Relaxed structures: amorphous Al45Hf37Si18 oxide

A learned potential made each cell by melting and quenching, and DFT then relaxed it at 0 K.

A cell of the glass, with its volume free (Al16Hf13O64Si7), relaxed in r2SCAN+rVV10:
100
Lattice="10.6137 0 0 0 10.6137 0 0 0 10.6137" pbc="T T T"
O 9.545 0.009 0.054
O 9.952 6.742 0.102
Hf 0.792 0.629 0.315
Al 6.219 5.119 0.42
O 4.418 5.408 0.364
O 1.763 6.321 0.54
O 7.562 1.462 0.709
Al 6.062 2.352 0.856
Hf 2.608 4.475 0.915
O 1.148 9.176 0.877
O 4.054 10.421 0.886
O 10.243 2.214 1.043
Al 8.057 10.366 1.116
O 3.394 8.059 1.335
O 8.743 8.607 1.333
Al 4.318 6.641 1.705
O 6.19 3.884 1.783
O 0.663 4.471 1.785
O 3.06 2.879 1.943
O 6.058 6.651 1.858
O 6.525 9.533 1.876
Hf 0.303 6.491 2.032
Si 5.123 10.294 2.048
O 1.69 0.655 2.156
O 5.537 1.293 2.325
Al 10.257 3.161 2.488
Hf 7.561 7.743 2.645
Hf 2.378 9.405 2.574
O 8.691 0.288 2.729
O 3.211 5.693 2.727
O 9.103 6.484 2.886
O 8.768 3.784 3.127
Al 7.046 3.984 3.264
O 4.29 9.749 3.313
O 1.133 8.016 3.405
Hf 2.377 2.02 3.574
O 0.425 2.411 3.932
O 7.116 5.535 4.048
O 0.598 5.577 3.988
Al 5.754 1.476 4.054
Al 2.338 5.379 4.214
Si 8.384 10.457 4.205
O 6.705 0.091 4.531
O 6.147 3.104 4.484
O 6.004 7.821 4.534
O 8.433 8.819 4.451
O 2.214 0.171 4.624
O 2.798 3.783 4.689
O 4.167 1.598 4.762
Hf 9.237 5.248 4.815
Al 0.875 7.524 5.146
Si 6.366 6.381 5.221
O 9.079 0.715 5.317
Al 10.161 2.033 5.525
O 2.46 6.692 5.462
Al 6.006 9.331 5.463
O 5.012 5.624 5.672
O 9.452 3.61 5.787
Si 3.216 0.477 5.894
Hf 4.482 3.466 5.94
O 10.125 6.663 5.885
O 0.273 8.891 6.12
O 4.564 10.114 6.076
O 7.646 6.468 6.191
Al 3.694 6.489 6.728
Hf 8.909 8.133 6.657
O 0.544 1.182 6.792
O 3.135 1.906 6.816
O 7.069 9.228 6.852
O 4.51 7.918 7.199
O 2.568 10.084 7.166
O 5.667 2.951 7.31
O 3.547 4.815 7.365
Al 0.502 10.029 7.431
O 1.079 4.119 7.492
Si 4.101 9.412 7.708
O 9.249 9.734 7.943
Hf 1.584 2.283 8.183
Si 2.184 4.974 8.29
Al 7.281 10.274 8.329
O 2.236 6.591 8.445
O 5.234 10.489 8.416
O 9.035 7.078 8.49
O 7.617 1.42 8.604
Al 6.148 2.415 8.833
O 0.744 9.16 9.053
O 0.004 1.758 9.235
O 3.548 9.135 9.279
O 2.36 3.943 9.573
O 9.332 4.346 9.567
O 2.419 1.037 9.655
Si 8.923 5.901 9.703
Al 4.078 0.326 9.844
Hf 9.38 8.711 9.918
O 7.493 9.464 9.877
Hf 8.881 2.399 10.023
O 5.028 1.821 10.104
O 6.748 3.562 10.058
Hf 2.141 8.003 10.101
O 7.453 6.094 10.318

A cell of the glass, with its volume free (Al16Hf13O62Si6), relaxed in r2SCAN+rVV10:
97
Lattice="10.4102 0 0 0 10.4102 0 0 0 10.4102" pbc="T T T"
Hf 7.57 9.627 0.036
O 5.627 8.853 0.059
O 9.03 3.875 0.335
O 2.101 4.442 0.504
Hf 4.898 1.153 0.61
Al 0.385 3.67 0.652
O 3.34 10.016 0.701
O 6.595 4.802 0.832
O 6.855 0.869 0.939
O 0.839 7.545 0.922
Si 7.905 4.143 1.477
Al 10.084 8.811 1.499
O 0.516 2.194 1.616
O 4.159 2.618 1.608
Hf 2.248 6.172 1.663
O 4.34 6.355 1.82
Hf 4.485 8.562 1.754
O 0.355 5.218 1.93
O 8.25 9.376 1.974
O 7.695 2.823 2.389
O 6.469 7.358 2.524
O 0.571 10.043 2.542
O 5.238 10.25 2.496
O 2.67 8.039 2.619
O 8.33 5.225 2.675
O 9.529 7.536 2.742
Hf 7.158 0.702 2.942
Si 9.748 5.926 2.947
Al 3.916 3.617 3.005
Si 0.227 1.597 3.075
Si 5.367 6.243 3.093
O 2.48 4.618 3.283
Al 7.868 8.1 3.341
O 5.395 4.625 3.417
O 9.134 1.117 3.633
Al 1.734 9.173 3.554
O 10.077 3.254 3.806
O 1.522 1.744 4.095
Al 8.373 2.81 4.086
Al 1.056 4.177 4.302
O 4.8 7.065 4.33
O 7.452 9.554 4.347
O 6.683 1.962 4.433
O 0.141 5.805 4.404
O 4.08 2.612 4.452
O 2.927 9.982 4.534
Al 3.043 1.275 4.821
O 8.251 7.027 4.804
O 0.969 8.507 5.022
O 7.806 3.974 5.263
Hf 5.693 3.671 5.374
Al 7.83 5.624 5.797
O 3.918 4.987 5.917
Hf 10.008 7.357 5.897
Si 7.46 9.692 5.99
O 1.225 3.893 6.062
O 6.172 5.623 6.08
Al 4.69 6.644 6.055
O 3.459 7.896 6.402
O 8.885 8.947 6.446
O 6.083 8.951 6.389
Hf 2.294 9.354 6.506
O 3.182 0.908 6.575
O 7.73 0.717 6.699
Al 2.607 4.599 6.898
O 9.093 5.837 7.002
O 0.458 0.536 7.116
O 5.536 2.622 7.059
Hf 0.702 2.446 7.519
O 0.59 8.177 7.626
Al 4.214 1.678 7.815
O 9.251 3.05 7.763
O 2.892 3.122 7.829
O 2.238 5.835 8.095
O 5.005 6.868 8.092
Hf 7.263 2.056 8.197
Hf 5.447 8.85 8.271
Hf 9.612 9.809 8.287
O 5.465 0.495 8.491
Al 8.955 4.715 8.485
O 3.23 9.426 8.512
O 7.242 4.267 8.552
O 7.461 8.843 8.603
Al 3.749 6.137 9.009
O 8.459 0.754 9.291
O 10.16 5.665 9.336
O 0.96 2.927 9.424
Hf 0.958 7.126 9.358
O 3.267 1.49 9.541
O 4.256 4.539 9.499
O 0.989 10.185 9.571
O 5.884 2.485 9.745
Al 2.75 3.389 9.651
Si 2.555 10.325 9.707
Al 5.958 4.225 9.76
O 2.924 7.039 10.244
O 9.463 8.778 10.164

A cell of the glass, with its volume free (Al16Hf14O64Si6), relaxed in r2SCAN+rVV10:
100
Lattice="10.53 0 0 0 10.53 0 0 0 10.53" pbc="T T T"
O 10.08 6.026 0.001
O 2.452 6.468 0.264
O 2.211 2.381 0.393
O 7.729 5.137 0.389
Si 2.045 0.755 0.537
O 10.263 2.974 0.521
Al 0.801 6.974 0.637
O 0.385 8.709 0.558
O 3.224 10.214 0.572
Al 3.785 3.541 0.795
Hf 5.927 6.691 0.771
O 7.77 7.84 0.931
O 8.702 10.51 0.975
Al 8.691 3.71 1.109
O 7.515 2.499 1.301
O 4.698 5.131 1.289
O 6.138 10.235 1.409
O 4.575 2.156 1.526
Al 4.469 9.599 1.681
O 4.405 7.802 1.758
O 1.249 0.82 2.02
O 2.416 4.255 1.956
Hf 10.277 9.973 2.082
Hf 0.921 2.989 2.178
Hf 3.172 6.18 2.292
O 1.093 6.712 2.326
Hf 7.442 0.974 2.401
O 9.664 3.996 2.589
Al 8.12 7.606 2.682
O 6.617 6.732 2.861
Si 4.575 1.66 3.053
O 4.035 0.026 3.234
O 9.41 1.181 3.219
O 8.41 9.249 3.321
O 9.227 6.612 3.62
O 6.061 1.557 3.675
O 3.522 2.575 3.814
O 0.299 9.073 3.792
O 2.694 7.104 4.027
Al 9.176 4.77 4.117
O 4.655 5.593 4.084
O 7.393 4.655 4.186
Si 6.279 5.779 4.165
O 0.908 2.259 4.32
Hf 0.694 7.043 4.314
O 0.463 5.016 4.598
Si 9.914 1.753 4.678
O 4.992 8.505 4.651
Al 9.358 9.259 4.933
Al 2.519 2.291 5.142
O 9.064 3.051 5.136
Al 3.957 9.967 5.059
O 6.41 6.661 5.591
Hf 3.935 6.958 5.58
O 9.731 0.441 5.66
O 2.868 0.728 5.8
Al 6.242 8.765 5.871
O 10.126 7.985 5.973
O 5.484 10.455 6.04
O 2.981 8.791 6.087
O 7.918 9.2 6.054
O 2.728 3.548 6.326
O 1.838 6.594 6.36
Hf 1.011 4.678 6.576
O 9.589 5.395 6.754
O 7.268 1.587 6.882
O 0.157 2.975 7.117
Hf 8.558 3.26 7.212
O 4.259 5.63 7.181
Al 1.792 8.152 7.341
Si 5.693 0.851 7.423
O 6.941 4.298 7.397
Al 9.614 7.031 7.423
O 5.603 8.08 7.38
Hf 8.523 0.133 7.482
Al 2.636 0.347 7.532
O 4.901 2.224 7.513
Hf 6.216 6.032 7.649
O 1.285 9.806 7.871
Al 3.494 3.086 7.962
O 4.224 10.422 8.203
O 2.26 1.858 8.336
O 9.327 1.62 8.5
O 0.403 7.622 8.475
O 1.635 4.612 8.573
O 8.201 6.629 8.604
O 3.135 7.812 8.55
O 6.694 10.518 8.556
Al 4.612 8.777 8.673
O 9.193 4.112 9.042
O 9.028 9.41 9.008
Hf 0.492 2.612 9.15
Hf 3.252 5.797 9.09
Al 0.276 9.334 9.339
O 3.889 3.87 9.544
O 5.337 6.104 9.457
Si 8.805 5.542 9.73
O 0.791 0.473 10.043
O 5.609 8.501 10.108
Hf 7.364 9.524 10.35

A cell of the glass, with its volume free (Al16Hf13O64Si7), relaxed in r2SCAN+rVV10:
100
Lattice="10.6237 0 0 0 10.6237 0 0 0 10.6237" pbc="T T T"
Al 2.269 7.293 0.007
O 3.368 0.951 0.218
O 8.311 3.159 0.182
O 3.604 5.907 0.22
O 3.595 8.435 0.202
O 1.29 9.059 0.268
Al 7.53 1.544 0.43
Al 1.243 4.379 0.635
O 6.732 8.075 0.629
O 1.158 6.232 0.937
Al 5.095 8.425 1.011
Al 9.871 2.594 1.169
O 9.019 0.979 1.341
Hf 2.701 10.095 1.32
O 6.113 1.429 1.406
O 9.163 8.178 1.442
O 10.256 4.37 1.459
O 2.601 3.809 1.61
O 7.902 5.703 1.613
Hf 4.189 2.295 1.684
Al 3.726 5.165 1.847
O 4.687 9.917 1.825
Hf 10.046 6.339 2.03
O 5.188 4.22 2.069
O 5.145 7.387 2.472
O 2.65 1.115 2.554
Al 6.802 4.612 2.63
Hf 7.275 7.551 2.639
O 7.325 9.699 2.622
Hf 9.299 10.057 2.649
Al 5.909 0.13 2.778
O 0.804 9.839 2.797
O 0 2.256 2.92
O 7.763 3.261 3.109
O 3.114 5.816 3.372
O 0.672 7.218 3.401
O 5.004 1.582 3.511
O 2.92 8.625 3.517
O 9.779 5.362 3.846
O 6.69 5.909 3.832
Al 4.018 7.289 3.815
Si 1.335 8.644 3.768
O 8.853 7.86 3.851
Hf 9.425 3.448 4.042
Hf 1.765 1.833 4.144
O 3.077 3.254 4.32
O 9.338 0.09 4.484
O 5.504 10.037 4.474
Al 2.256 4.772 4.589
Si 4.78 0.772 4.912
O 0.766 3.6 4.969
O 3.166 0.564 5.345
Hf 10.042 6.907 5.282
O 0.81 8.81 5.294
O 4.706 6.789 5.356
Al 6.471 5.799 5.59
O 1.706 6.013 5.704
O 8.218 6.007 5.933
O 0.699 1.326 5.984
O 5.98 4.204 6.038
O 5.438 1.596 6.092
O 9.262 3.125 6.086
Hf 10.041 10.119 6.237
Si 0.266 2.851 6.476
O 9.2 8.33 6.616
Si 5.73 2.913 6.962
Si 4.583 7.174 6.962
O 3.799 8.573 7.062
O 6.168 6.793 7.24
Hf 2.889 10.341 7.231
O 1.36 3.746 7.305
O 10.319 6.26 7.294
O 8.709 0.226 7.495
Hf 1.544 5.797 7.711
Al 8.56 3.169 7.785
Hf 8.309 6.772 7.826
O 0.996 9.862 7.843
O 6.994 2.536 7.885
O 3.723 6.064 7.855
O 4.462 3.196 7.973
O 10.235 2.523 8.171
O 4.263 0.35 8.345
O 8.461 4.74 8.484
O 2.148 1.775 8.638
O 7.526 8.572 8.748
Si 8.213 10.076 8.796
Si 1.053 2.902 8.996
O 1.461 7.377 9.03
Al 3.825 1.779 9.256
Al 0.596 8.967 9.298
Hf 4.599 4.798 9.393
O 1.605 4.475 9.477
O 9.532 9.399 9.657
O 7.413 0.377 9.799
O 6.332 5.25 9.928
O 8.864 6.58 9.937
Al 8.03 4.945 10.274
O 4.424 3.075 10.379
Al 8.303 8.157 10.454
O 0.585 2.636 10.597

A cell of the glass, with its volume free (Al16Hf13O64Si7), relaxed in r2SCAN+rVV10:
100
Lattice="10.6393 0 0 0 10.6393 0 0 0 10.6393" pbc="T T T"
Al 10.581 2.185 0.02
O 7.831 10.201 0.03
O 2.298 10.501 0.189
Hf 1.335 5.193 0.409
O 10.542 9 0.375
O 10.047 6.271 0.615
O 6.945 6.387 0.55
Al 9.388 10.497 0.718
Al 6.497 0.484 0.824
Al 4.154 3.844 0.782
O 4.31 8.018 0.808
O 3.365 5.388 0.881
O 4.726 0.023 1.031
O 9.018 1.737 0.955
O 8.019 4.103 1.263
O 1.016 1.799 1.365
O 1.647 6.949 1.63
O 3.812 2.419 1.84
Hf 2.743 0.742 1.937
Al 3.433 6.765 1.893
Hf 10.47 7.757 1.885
O 6.79 1.782 2.153
Si 8.282 2.686 2.195
O 5.349 4.198 2.175
O 6.808 9.564 2.318
Hf 6.786 5.45 2.432
O 9.394 9.74 2.43
O 8.5 7.358 2.549
Hf 4.847 9.256 2.643
O 1.183 4.13 2.804
O 2.747 9.359 2.83
Al 0.54 2.447 2.931
O 4.965 7.101 2.866
Al 5.173 2.335 2.993
Si 8.116 8.899 3.003
O 9.5 2.343 3.272
O 4.613 0.594 3.548
O 7.652 3.796 3.471
O 3.104 5.82 3.639
O 1.674 1.299 3.659
O 0.461 7.911 3.981
Si 2.025 4.684 4.097
Al 1.954 8.829 4.289
O 6.688 6.223 4.353
O 5.427 3.122 4.619
O 7.917 8.711 4.611
O 5.09 8.876 4.709
Al 7.184 2.854 4.844
O 2.688 3.468 4.93
Hf 4.57 6.8 4.903
O 0.971 5.299 5.199
Si 7.681 7.196 5.209
O 6.839 1.149 5.318
Al 0.096 6.825 5.336
Al 1.99 1.182 5.377
O 2.856 7.762 5.41
O 9.063 6.475 5.529
O 1.785 10.028 5.547
Hf 5.064 10.556 5.833
O 3.643 1.357 6.034
O 4.354 5.351 6.219
O 0.612 1.741 6.259
Hf 4.247 3.382 6.266
O 7.933 3.19 6.377
O 6.695 7.303 6.499
O 0.826 7.111 6.936
Al 7.175 1.498 7.028
Hf 2.142 8.738 7.185
Hf 1.243 5.106 7.439
O 3.94 9.616 7.38
O 6.26 0 7.468
Al 8.478 4.298 7.587
O 10.191 4.274 7.647
O 5.801 2.674 7.666
Hf 10.445 1.028 7.849
O 2.745 3.626 7.767
O 8.479 0.861 8.021
O 0.66 9.906 8.024
Si 7.127 7.201 8.079
O 8.164 5.908 8.324
O 7.959 8.512 8.465
O 5.769 6.831 8.843
Al 7.238 10.068 8.926
O 3.501 1.347 8.982
O 0.934 2.268 9.018
Si 2.533 2.617 9.067
O 7.76 3.573 9.113
O 1.491 5.79 9.226
O 2.426 8.693 9.209
Si 6.233 2.87 9.272
Hf 3.938 10.077 9.568
O 5.764 9.254 9.74
O 6.325 1.387 9.91
Al 1.017 9.714 9.855
O 10.38 0.5 9.997
O 5.257 3.806 10.072
O 2.578 3.451 10.444
Hf 8.614 5.192 10.38
Al 5.696 7.554 10.418
O 10.32 3.937 10.594
